Relaxed structures from a DFT study of these cases:
- an O vacancy with 2 N in place of 2 O beside it near the interface of amorphous Al2O3 on amorphous InGaZnO4
- an O vacancy near the interface of amorphous Al2O3 on amorphous InGaZnO4

They can include metastable forms and reference structures, such as a clean host or a free molecule. Learned potentials proposed many of the starting structures, and made any amorphous part.

A periodic cell (Al52Ga20In20N2O155Zn20, charge +1, net moment 1 μB), relaxed in r2SCAN:
269
Lattice="11 0 0 0 11 0 0 0 25.6374" pbc="T T T"
O 7.587 9.524 0.22
O 0.273 9.934 0.216
Ga 8.251 3.749 0.343
In 2.582 3.954 0.502
Zn 6.905 0.273 0.632
Zn 3.609 0.528 0.661
O 5.707 7.224 0.673
In 3.578 7.537 1.042
Ga 5.7 5.335 1.075
O 8.968 5.309 1.107
O 1.382 7.722 1.112
In 9.404 9.097 1.082
O 5.939 3.23 1.162
In 10.944 6.145 1.177
O 3.845 5.403 1.304
O 3.126 2.2 1.623
O 9.059 2.635 1.609
Zn 10.96 2.887 1.631
O 3.343 9.803 1.571
O 0.422 0.97 1.743
Zn 1.468 9.646 1.821
O 0.929 4.451 2.17
O 5.758 0.295 2.259
O 9.654 7.529 2.545
O 8.832 10.566 2.547
Ga 5.8 2.104 2.552
O 6.402 5.566 2.868
Zn 8.452 5.797 2.962
Ga 10.41 0.304 3.123
O 4.325 7.711 3.078
Ga 2.869 2.01 3.418
In 4.313 9.886 3.448
Zn 8.846 2.835 3.521
O 0.43 9.711 3.495
O 1.072 6.696 3.682
O 7.148 2.028 3.828
O 4.617 2.683 3.881
Zn 5.007 4.696 3.978
Ga 1.35 4.853 3.96
Ga 10.759 7.961 3.975
O 2.94 0.349 4.154
Zn 2.893 7.116 4.237
In 7.468 10.913 4.229
O 1.657 2.984 4.349
O 9.332 4.519 4.257
In 6.064 7.343 4.294
O 6.069 9.418 4.436
O 10.097 1.442 4.536
O 3.217 5.181 4.558
O 7.951 6.91 5.031
Zn 1.632 10.166 5.021
O 2.985 8.814 5.131
Ga 5.757 2.397 5.486
O 6.189 4.214 5.53
Zn 0.117 2.9 5.631
O 8.802 10.071 5.632
O 10.701 8.092 5.777
O 0.842 4.864 5.877
O 6.704 0.94 6.037
In 8.276 4.989 5.965
O 5.09 6.799 6.117
In 2.802 4.013 6.344
O 4.165 2.299 6.557
In 9.813 0.511 6.683
Zn 0.308 6.487 6.736
In 8.727 8.219 6.669
O 0.877 10.712 6.732
In 3.89 8.249 6.928
Zn 2.756 0.889 7.035
O 9.736 2.61 7.075
O 1.51 2.502 7.152
Zn 5.642 5.345 7.346
O 4.217 10.364 7.294
O 9.415 6.25 7.388
O 1.782 7.603 7.62
In 6.41 10.824 7.736
O 7.424 4.411 7.808
O 7.03 8.805 7.813
Ga 0.818 9.207 7.846
O 3.987 4.469 8.035
O 8.458 0.397 8.364
In 8.072 2.551 8.531
Ga 4.388 2.672 8.515
O 10.131 8.899 8.534
O 6.048 1.849 8.685
In 0.259 3.07 8.747
Zn 8.502 5.545 9.024
O 4.191 8.28 9.044
O 3.309 1.146 9.059
Ga 3.851 10.182 9.158
O 5.926 6.071 9.256
O 1.947 9.742 9.292
O 10.935 1.118 9.453
O 9.482 3.88 9.636
Zn 2.24 7.592 9.619
In 6.291 8.104 9.62
O 5.604 10.36 9.94
Zn 1.634 0.523 10.009
O 1.638 3.927 10.043
Ga 9.962 7.93 10.135
Ga 4.679 5.256 10.304
O 8.278 7.074 10.259
In 9.363 0.154 10.369
O 4.528 3.375 10.399
O 0.469 6.951 10.46
Zn 6.027 1.442 10.624
O 7.968 1.737 10.651
O 3.185 6.338 10.772
Ga 2.844 3.028 11.169
O 9.659 9.345 11.341
O 2.226 1.373 11.633
In 9.23 3.072 11.632
In 1.214 5.352 11.669
O 3.249 9.224 11.727
O 5.42 5.894 12.016
Zn 7.484 6.335 12.047
Ga 4.186 7.433 12.034
Zn 4.873 10.272 11.981
O 5.784 8.523 12.189
O 5.267 1.072 12.333
O 10.107 1.005 12.38
O 0.074 3.518 12.369
O 8.11 4.583 12.465
O 2.786 4.158 12.611
Ga 0.898 1.308 12.865
Ga 9.688 8.915 13.172
Ga 2.183 9.052 13.245
O 8.204 7.744 13.314
Zn 4.41 4.729 13.385
O 3.117 7.29 13.49
O 0.437 8.255 13.453
O 0.429 5.595 13.652
Ga 6.005 1.769 13.83
O 1.419 10.742 13.771
O 7.835 2.12 13.85
Ga 6.638 8.563 13.912
O 5.856 3.634 14.003
Al 0.018 3.956 14.148
Al 7.682 3.997 14.08
In 9.494 1.084 14.52
O 0.591 2.202 14.474
O 6.67 10.286 14.495
Al 0.541 6.968 14.682
N 9.428 9.989 14.737
O 9.378 3.859 14.875
O 2.976 9.193 15.046
O 7.348 5.51 15.063
O 5.609 7.571 15.235
O 4.049 5.628 15.276
Al 3.536 7.474 15.302
O 5.371 1.374 15.547
Al 1.808 10.413 15.499
O 1.894 6.692 15.729
O 10.152 7.23 15.72
O 3.07 3.3 15.812
Al 5.716 5.655 15.837
O 0.674 4.132 15.989
Al 2.452 4.997 16.043
Al 8.574 6.452 16.006
Al 1.486 2.474 16.076
Al 6.201 10.889 16.103
O 2.155 0.891 16.328
Al 9.727 8.943 16.329
O 8.052 8.157 16.357
O 0.434 9.653 16.352
Al 4.591 2.683 16.48
O 9.957 1.683 16.555
Al 9.641 3.565 16.672
O 5.601 4.089 16.829
O 5.249 9.611 16.816
Al 6.357 8.143 16.894
O 7.931 2.909 17.212
O 8.871 5.169 17.221
O 3.809 7.562 17.291
O 6.532 6.303 17.387
N 7.315 10.973 17.538
Al 8.459 1.308 17.603
Al 7.144 4.4 17.654
O 2.452 5.137 17.823
O 2.675 10.12 17.85
O 4.218 1.824 18.002
O 1.471 2.525 18.042
Al 4.061 9.156 17.976
Al 0.953 9.584 18.067
Al 2.545 0.928 18.181
Al 2.603 6.804 18.345
O 10.088 9.136 18.421
O 10.287 3.506 18.469
O 1.25 7.916 18.513
Al 1.105 4.294 18.654
O 6.562 8.425 18.656
O 0.792 0.212 18.868
Al 10.906 1.851 18.871
O 0.071 5.727 18.907
O 9.345 1.009 19.086
Al 7.132 6.786 19.136
Al 6.684 10.189 19.128
Al 9.38 5.055 19.208
Al 10.613 7.425 19.243
O 8.876 6.854 19.288
O 7.425 4.746 19.37
Al 9.458 10.332 19.64
Al 4.788 1.677 19.664
O 4.482 9.3 19.71
O 3.365 6.759 19.948
O 3.231 0.799 20.05
O 6.014 0.536 20.215
O 1.884 4.237 20.333
O 5.863 6.394 20.308
O 7.957 9.862 20.32
O 5.766 2.932 20.492
O 0.5 1.944 20.555
Al 0.923 0.192 20.771
Al 6.064 4.699 20.835
Al 4.86 7.805 20.764
O 1.844 9.643 20.762
O 9.722 4.715 20.938
O 10.98 7.481 20.976
Al 3.526 10.172 20.978
Al 2.891 5.519 21.08
O 10.347 10.44 21.114
Al 1.334 3.059 21.543
Al 6.648 1.701 21.696
O 4.305 4.665 21.711
Al 10.969 5.803 21.807
Al 1.516 8.142 21.775
O 6.101 8.575 21.782
O 3.512 8.364 21.984
Al 7.5 9.539 21.997
O 1.732 6.316 22.139
O 8.26 2.412 22.215
O 7.121 4.921 22.315
Al 8.807 4.275 22.407
O 2.703 2.476 22.532
O 1.052 0.378 22.553
O 3.93 10.967 22.606
O 6.892 0.111 22.738
O 0.438 4.041 22.651
Al 4.155 3.401 22.936
Al 10.526 10.238 22.892
O 8.974 9.107 22.965
O 5.62 2.41 23.057
O 9.702 5.974 23.074
Al 2.519 0.847 23.283
O 0.658 8.823 23.268
O 4.952 6.497 23.643
Al 4.14 8.007 23.606
Al 6.518 5.833 23.728
Al 5.372 10.855 23.66
Al 8.752 1.81 23.84
Al 9.224 7.508 23.771
O 10.001 0.573 24.148
O 9.31 3.585 24.198
O 7.545 7.195 24.24
Al 0.094 3.961 24.346
O 5.308 9.209 24.328
O 4.087 3.49 24.694
O 2.799 8.104 24.73
O 2.194 0.548 24.948
Al 5.74 2.669 24.982
Al 1.015 8.397 25.006
O 5.207 0.846 25.143
O 7.513 1.961 25.118
O 6.673 4.637 25.078
O 0.997 5.168 25.222
O 10.227 7.68 25.241
Al 6.536 8.281 25.217
O 0.584 2.584 25.333
Al 0.478 0.754 25.492

A periodic cell (Al52Ga20In20N2O155Zn20, charge +1, net moment 1 μB), relaxed in r2SCAN:
269
Lattice="11 0 0 0 11 0 0 0 25.6374" pbc="T T T"
O 7.59 9.48 0.228
Ga 8.314 3.757 0.327
O 0.294 9.917 0.251
In 2.588 3.941 0.507
Zn 6.993 0.257 0.721
Zn 3.575 0.533 0.69
O 5.709 7.18 0.668
Ga 5.705 5.294 1.089
O 8.982 5.333 1.104
In 3.583 7.502 1.104
In 9.427 9.095 1.056
O 5.869 3.225 1.19
In 10.965 6.142 1.188
O 1.401 7.723 1.159
O 3.851 5.373 1.342
O 3.1 2.195 1.648
O 9.101 2.661 1.613
Zn 0.003 2.89 1.65
O 3.358 9.807 1.605
O 0.423 0.969 1.75
Zn 1.481 9.655 1.852
O 0.947 4.464 2.19
O 5.833 0.287 2.372
O 8.78 10.627 2.44
O 9.647 7.552 2.532
Ga 5.798 2.12 2.591
O 6.394 5.551 2.877
Zn 8.443 5.837 2.953
Ga 10.355 0.312 3.082
O 4.293 7.688 3.11
Ga 2.838 2.018 3.439
Zn 8.849 2.89 3.505
O 0.391 9.739 3.49
In 4.271 9.875 3.501
O 1.041 6.703 3.712
O 7.162 2.101 3.841
O 4.585 2.685 3.902
Zn 4.964 4.701 3.958
Ga 1.337 4.863 3.983
Ga 10.74 7.988 3.962
In 7.357 10.926 4.128
O 2.911 0.36 4.167
O 9.357 4.561 4.25
Zn 2.856 7.118 4.278
In 6.019 7.32 4.317
O 1.636 2.999 4.374
O 10.11 1.483 4.481
O 6.014 9.387 4.487
O 3.195 5.189 4.595
O 7.932 6.911 4.969
Zn 1.588 10.206 5.027
O 2.934 8.838 5.123
O 8.779 10.075 5.433
Ga 5.685 2.435 5.513
O 6.13 4.245 5.536
Zn 0.121 2.951 5.652
O 10.668 8.137 5.76
O 6.538 0.895 5.942
O 0.841 4.893 5.911
In 8.25 5.007 5.927
O 5.039 6.813 6.147
In 2.786 4.052 6.41
In 9.761 0.554 6.455
O 4.127 2.347 6.632
In 8.677 8.261 6.564
Zn 0.262 6.525 6.713
O 0.813 10.758 6.725
In 3.84 8.294 6.926
O 9.716 2.635 7.026
Zn 2.725 0.9 7.125
O 1.495 2.527 7.195
O 9.377 6.302 7.343
Zn 5.614 5.356 7.368
O 4.091 10.375 7.372
O 1.715 7.65 7.591
O 6.993 8.809 7.696
In 6.258 10.814 7.652
O 7.407 4.439 7.756
Ga 0.78 9.261 7.841
O 8.362 0.437 8.078
O 3.954 4.504 8.134
In 8.04 2.571 8.455
O 10.047 9.008 8.485
Ga 4.342 2.663 8.608
O 6.038 1.9 8.687
In 0.201 3.083 8.753
Zn 8.486 5.567 8.971
O 4.15 8.251 9.014
O 3.283 1.119 9.136
O 5.909 6.01 9.308
O 1.876 9.72 9.343
Ga 3.833 10.129 9.349
O 10.898 1.173 9.518
In 6.282 8.085 9.505
O 9.395 3.885 9.594
Zn 2.197 7.569 9.558
O 5.707 10.359 9.781
In 9.313 10.946 9.856
Zn 1.582 0.517 10.028
O 1.559 3.952 10.057
Ga 9.947 7.908 10.059
Ga 4.521 5.222 10.219
O 8.296 7.081 10.191
O 0.426 6.912 10.347
O 4.399 3.357 10.444
Zn 6.117 1.244 10.543
O 8.105 1.57 10.569
O 3.102 6.388 10.789
O 9.933 9.452 11.103
Ga 2.729 3.048 11.22
O 2.109 1.389 11.65
In 9.044 3.124 11.585
In 1.086 5.373 11.633
O 6.048 8.152 11.635
O 3.585 9.377 11.602
Zn 7.14 6.317 11.806
Ga 4.308 7.401 11.93
O 5.229 5.706 12.015
Zn 5.491 9.986 12.211
O 5.434 0.941 12.262
O 10.851 3.606 12.348
O 8.043 4.737 12.426
O 2.639 4.189 12.658
Ga 10.239 9.553 12.923
O 10.389 0.409 13.103
Ga 1.099 1.194 13.115
Ga 2.497 9.217 13.109
O 0.724 8.513 13.434
Zn 4.323 4.657 13.455
O 3.446 7.657 13.53
O 7.928 2.169 13.645
O 0.365 5.774 13.635
O 8.784 8.832 13.645
Ga 6.069 1.805 13.721
O 1.976 10.794 13.928
O 5.892 3.631 14.013
Al 7.709 4.084 14.048
Al 0.059 4.07 14.104
O 6.144 10.116 14.166
O 0.801 2.409 14.401
Al 0.559 7.175 14.676
Ga 7.765 9.657 14.85
In 9.548 1.374 14.854
O 9.43 3.751 14.872
O 7.452 5.61 15.019
O 5.156 1.308 15.33
O 4.108 5.661 15.261
Al 3.773 7.545 15.349
O 3.534 9.49 15.299
Al 5.009 10.52 15.434
O 5.603 7.558 15.523
O 2.016 6.902 15.625
Al 2.067 10.461 15.703
O 3.071 3.428 15.812
O 10.188 7.415 15.805
Al 5.812 5.748 15.861
O 0.706 4.338 15.954
Al 2.466 5.129 16.029
Al 1.45 2.571 16.131
Al 8.604 6.538 16.078
N 8.717 10.802 16.073
O 2.298 1.039 16.345
O 8.047 8.301 16.332
O 0.56 9.717 16.338
Al 4.607 2.743 16.361
O 10.686 1.984 16.635
Al 9.794 9.158 16.561
Al 9.865 3.625 16.71
O 5.776 4.077 16.728
Al 6.39 8.157 17.022
O 5.525 9.804 16.963
O 8.132 2.697 17.088
O 8.95 5.131 17.166
O 6.742 6.318 17.413
O 3.901 7.673 17.416
Al 8.09 0.957 17.547
Al 7.322 4.232 17.592
O 2.776 10.207 17.744
O 2.482 5.264 17.814
O 4.34 1.955 17.912
Al 4.182 9.286 18.001
O 1.616 2.648 18.109
Al 1.07 9.644 18.082
Al 2.691 1.118 18.192
Al 2.692 6.883 18.423
O 10.128 9.146 18.438
O 10.352 3.564 18.533
N 6.593 0.427 18.554
Al 10.924 1.833 18.645
O 1.344 8.005 18.599
Al 1.204 4.336 18.711
O 0.899 0.235 18.844
O 9.368 0.859 18.783
O 6.704 8.403 18.774
O 0.157 5.773 18.934
Al 7.218 6.704 19.169
O 7.53 4.684 19.318
Al 9.482 5.051 19.25
O 8.965 6.844 19.32
Al 10.704 7.445 19.303
Al 5.2 1.5 19.435
O 4.566 9.319 19.737
Al 9.485 10.355 19.671
Al 6.421 9.899 19.815
O 3.411 0.905 19.894
O 3.448 6.729 20.009
O 1.91 4.259 20.393
O 5.957 6.328 20.369
O 0.482 1.934 20.459
O 6.024 2.787 20.463
O 8.03 10.121 20.538
Al 0.999 0.214 20.737
Al 6.171 4.583 20.821
Al 4.875 7.729 20.808
O 5.649 0.347 20.872
O 2.108 9.785 20.871
O 9.792 4.731 20.974
O 0.126 7.504 21.022
Al 3.802 10.5 20.977
Al 2.971 5.476 21.144
O 10.487 10.345 21.071
Al 1.318 3.004 21.515
O 6.242 8.731 21.506
O 4.399 4.553 21.675
Al 6.631 1.646 21.836
Al 1.697 8.19 21.807
Al 0.07 5.801 21.852
O 3.626 8.231 22.052
O 1.826 6.293 22.208
Al 7.615 9.595 22.177
O 8.296 2.331 22.268
O 7.213 4.841 22.322
Al 8.898 4.188 22.418
O 1.012 0.48 22.546
O 2.71 2.449 22.525
O 0.449 3.981 22.662
O 3.909 10.949 22.773
Al 4.168 3.345 22.946
Al 10.63 10.239 22.886
O 7.015 0.088 23.032
O 9.096 9.075 23.015
O 5.639 2.381 23.145
O 9.8 5.943 23.122
Al 2.488 0.845 23.325
O 0.8 8.875 23.297
O 5.046 6.433 23.604
Al 6.6 5.755 23.725
Al 4.163 7.901 23.675
Al 9.293 7.462 23.796
Al 5.381 10.829 23.778
Al 8.728 1.719 23.894
O 10.022 0.529 24.2
O 9.333 3.541 24.225
O 7.593 7.168 24.212
O 5.371 9.122 24.279
Al 0.117 3.941 24.358
O 4.084 3.466 24.707
O 2.843 8.035 24.796
O 2.168 0.522 24.982
Al 5.739 2.637 25.044
Al 1.063 8.396 25.036
O 6.711 4.604 25.111
O 7.526 1.949 25.2
O 1.014 5.156 25.235
O 10.291 7.665 25.248
Al 6.571 8.22 25.226
O 5.224 0.809 25.26
O 0.613 2.577 25.356
Al 0.463 0.745 25.517

A periodic cell (Al52Ga20In20N2O155Zn20, charge +2), relaxed in r2SCAN:
269
Lattice="11 0 0 0 11 0 0 0 25.6374" pbc="T T T"
O 7.566 9.514 0.237
O 0.276 9.939 0.206
Ga 8.24 3.752 0.382
O 5.539 7.171 0.391
In 2.541 3.946 0.506
Zn 6.962 0.303 0.688
Zn 3.592 0.547 0.665
Ga 5.659 5.34 1.029
O 8.868 5.357 1.087
In 3.492 7.503 1.107
O 1.339 7.742 1.129
In 9.414 9.117 1.071
O 5.997 3.29 1.159
In 10.897 6.147 1.188
O 3.812 5.378 1.315
O 3.138 2.213 1.622
O 9.098 2.655 1.616
O 3.337 9.817 1.557
O 0.44 0.967 1.733
Zn 10.993 2.885 1.665
Zn 1.461 9.685 1.838
O 0.904 4.487 2.172
O 5.804 0.33 2.303
O 8.799 10.638 2.443
O 9.649 7.552 2.522
Ga 5.806 2.154 2.555
O 6.344 5.637 2.801
Zn 8.397 5.853 2.974
Ga 10.382 0.309 3.091
O 4.276 7.712 3.068
Ga 2.857 2.026 3.422
Zn 8.864 2.877 3.527
O 0.407 9.737 3.497
In 4.253 9.891 3.467
O 1.064 6.723 3.694
O 7.16 2.094 3.818
O 4.601 2.702 3.865
Zn 4.978 4.719 3.941
Ga 1.326 4.882 3.977
Ga 10.748 7.985 3.965
O 2.88 0.354 4.125
In 7.378 10.938 4.136
O 9.348 4.573 4.224
O 1.627 3.01 4.314
Zn 2.876 7.125 4.307
In 5.997 7.343 4.305
O 6.019 9.41 4.41
O 10.109 1.468 4.487
O 3.198 5.192 4.558
O 7.915 6.897 4.927
O 2.967 8.848 5.138
Zn 1.596 10.197 5.078
O 8.782 10.059 5.438
Ga 5.742 2.436 5.484
O 6.173 4.256 5.478
Zn 0.156 2.907 5.639
O 10.645 8.107 5.761
O 0.846 4.892 5.906
In 8.277 5.004 5.933
O 6.606 0.902 5.959
O 5.039 6.83 6.127
In 2.809 4.035 6.369
In 9.771 0.512 6.5
In 8.646 8.231 6.528
O 4.178 2.331 6.568
Zn 0.268 6.527 6.747
O 0.791 10.702 6.769
O 9.759 2.602 7.021
In 3.861 8.309 6.958
O 1.53 2.483 7.139
Zn 2.808 0.905 7.152
Zn 5.634 5.37 7.35
O 9.355 6.324 7.355
O 4.132 10.384 7.418
O 1.711 7.666 7.65
O 7.43 4.41 7.74
O 7.028 8.801 7.729
In 6.318 10.826 7.696
O 3.989 4.498 8.034
Ga 0.799 9.279 7.984
O 8.429 0.405 8.159
In 8.103 2.553 8.459
Ga 4.431 2.715 8.54
O 6.099 1.896 8.66
In 0.259 3.058 8.72
O 10.132 9.071 8.781
Zn 8.442 5.589 9.003
O 4.215 8.236 9.029
O 3.345 1.225 9.132
O 6.002 6.01 9.269
O 1.957 9.773 9.394
Ga 3.887 10.104 9.405
O 9.464 3.908 9.545
O 10.931 1.182 9.577
Zn 2.302 7.522 9.587
In 6.379 8.063 9.57
O 5.744 10.385 9.815
Zn 1.656 0.587 10.017
O 1.658 3.922 9.992
In 9.374 10.924 10.002
O 8.361 7.03 10.32
Ga 9.986 7.915 10.314
O 4.581 3.394 10.402
Ga 4.77 5.248 10.377
O 0.537 6.976 10.48
Zn 6.142 1.323 10.553
O 8.136 1.592 10.604
O 3.258 6.364 10.821
Ga 2.891 3.025 11.104
O 9.629 9.398 11.442
In 9.15 3.156 11.512
O 3.601 9.4 11.546
O 2.297 1.389 11.639
In 1.227 5.322 11.593
O 6.083 8.228 11.67
Ga 4.399 7.413 11.989
O 5.393 5.768 12.136
Zn 5.497 10.034 12.12
Zn 7.396 6.448 12.249
O 5.435 0.937 12.258
O 10.956 3.573 12.298
O 8.006 4.551 12.473
O 2.756 4.132 12.567
O 10.466 0.627 12.816
Ga 1.174 1.321 13.025
Ga 2.469 9.243 12.993
Ga 10.318 9.767 13.149
Zn 4.373 4.612 13.438
O 0.724 8.51 13.365
O 3.43 7.716 13.52
O 0.534 5.691 13.604
Ga 6.023 1.672 13.793
O 8.256 7.349 13.796
O 7.854 2.016 13.947
O 1.913 10.79 13.869
O 5.809 3.482 14.012
Al 7.636 3.893 14.077
Al 0.055 4.036 14.051
O 6.261 10.028 14.136
O 0.826 2.421 14.406
Ga 7.734 8.978 14.446
Al 0.675 7.134 14.558
In 9.566 1.187 14.791
O 9.435 3.791 14.818
N 9.339 10.014 14.799
O 7.28 5.323 15.128
O 4.053 5.656 15.218
Al 3.761 7.562 15.336
O 3.58 9.504 15.33
O 5.094 1.202 15.39
Al 5.121 10.415 15.422
Al 8.622 6.507 15.528
O 5.613 7.53 15.483
O 2.034 6.907 15.635
O 10.281 7.282 15.63
Al 2.091 10.448 15.62
O 3.017 3.409 15.82
Al 5.694 5.698 15.89
O 0.665 4.311 16.035
Al 2.453 5.128 16.043
Al 1.415 2.552 16.121
O 8.1 8.207 16.294
Al 9.954 8.936 16.28
O 0.684 9.602 16.321
O 2.205 0.994 16.357
Al 4.543 2.699 16.363
O 10.527 1.939 16.581
Al 9.882 3.717 16.631
O 5.627 4.051 16.776
O 8.913 5.197 17.034
Al 6.44 8.096 16.984
O 5.635 9.785 16.974
O 7.907 2.75 17.261
O 3.936 7.696 17.429
Al 7.251 4.43 17.47
O 6.557 6.253 17.464
O 2.517 5.274 17.84
O 2.82 10.212 17.846
O 4.192 1.97 17.956
Al 4.264 9.31 18.011
O 1.529 2.622 18.086
Al 1.112 9.588 18.074
Al 2.598 1.046 18.182
O 10.165 9.11 18.328
Al 7.778 1.536 18.435
O 10.247 3.537 18.479
Al 2.783 6.889 18.474
Al 10.861 1.835 18.591
O 1.369 7.939 18.599
Al 1.192 4.34 18.658
O 6.704 8.362 18.728
O 0.826 0.228 18.79
O 9.284 0.843 18.861
O 0.121 5.731 18.886
N 6.343 0.522 19.067
Al 7.207 6.687 19.132
Al 9.436 5.049 19.195
Al 10.683 7.409 19.212
O 7.51 4.685 19.281
O 8.946 6.832 19.284
Al 4.903 1.642 19.534
Al 9.492 10.23 19.599
O 4.58 9.375 19.765
Al 6.391 9.671 19.873
O 3.361 0.824 20.03
O 3.491 6.74 20.111
O 0.418 1.95 20.424
O 1.873 4.248 20.362
O 6.012 6.352 20.398
O 8.067 9.834 20.437
O 5.95 2.854 20.46
O 6.177 0.474 20.63
Al 0.904 0.237 20.688
O 1.864 9.695 20.715
Al 6.186 4.625 20.776
O 9.757 4.742 20.936
O 0.024 7.499 20.963
Al 3.542 10.193 21.001
Al 2.912 5.452 21.138
O 10.379 10.429 21.074
Al 4.921 7.536 21.18
Al 1.244 3.021 21.49
O 6.192 8.799 21.563
O 4.357 4.564 21.677
Al 6.727 1.786 21.847
Al 0 5.827 21.793
Al 1.544 8.178 21.757
O 3.504 8.504 22.03
Al 7.641 9.636 22.142
O 1.766 6.329 22.162
O 8.35 2.425 22.261
O 7.18 4.869 22.298
Al 8.895 4.302 22.435
O 1.052 0.438 22.483
O 2.651 2.493 22.502
O 3.96 0.035 22.626
O 0.396 4.013 22.648
O 6.988 0.153 22.921
Al 4.125 3.35 22.922
Al 10.605 10.277 22.875
O 5.053 6.752 23.017
O 9.07 9.137 23.049
O 5.615 2.403 23.098
O 9.726 5.994 23.068
Al 2.507 0.874 23.26
O 0.729 8.868 23.267
Al 6.486 5.866 23.605
Al 4.087 8.103 23.653
Al 5.382 10.95 23.714
Al 9.233 7.501 23.786
Al 8.805 1.841 23.903
O 7.504 7.242 24.142
O 10.058 0.607 24.159
O 9.331 3.619 24.253
O 5.323 9.253 24.269
Al 0.116 3.971 24.36
O 4.05 3.505 24.675
O 2.785 8.025 24.764
O 2.195 0.536 24.918
Al 5.736 2.736 25
O 6.531 4.687 24.973
Al 1.001 8.397 25.017
O 7.528 2.018 25.142
O 5.223 0.898 25.209
O 0.981 5.205 25.223
O 10.223 7.678 25.241
Al 6.528 8.315 25.186
O 0.64 2.606 25.349
Al 0.497 0.765 25.5
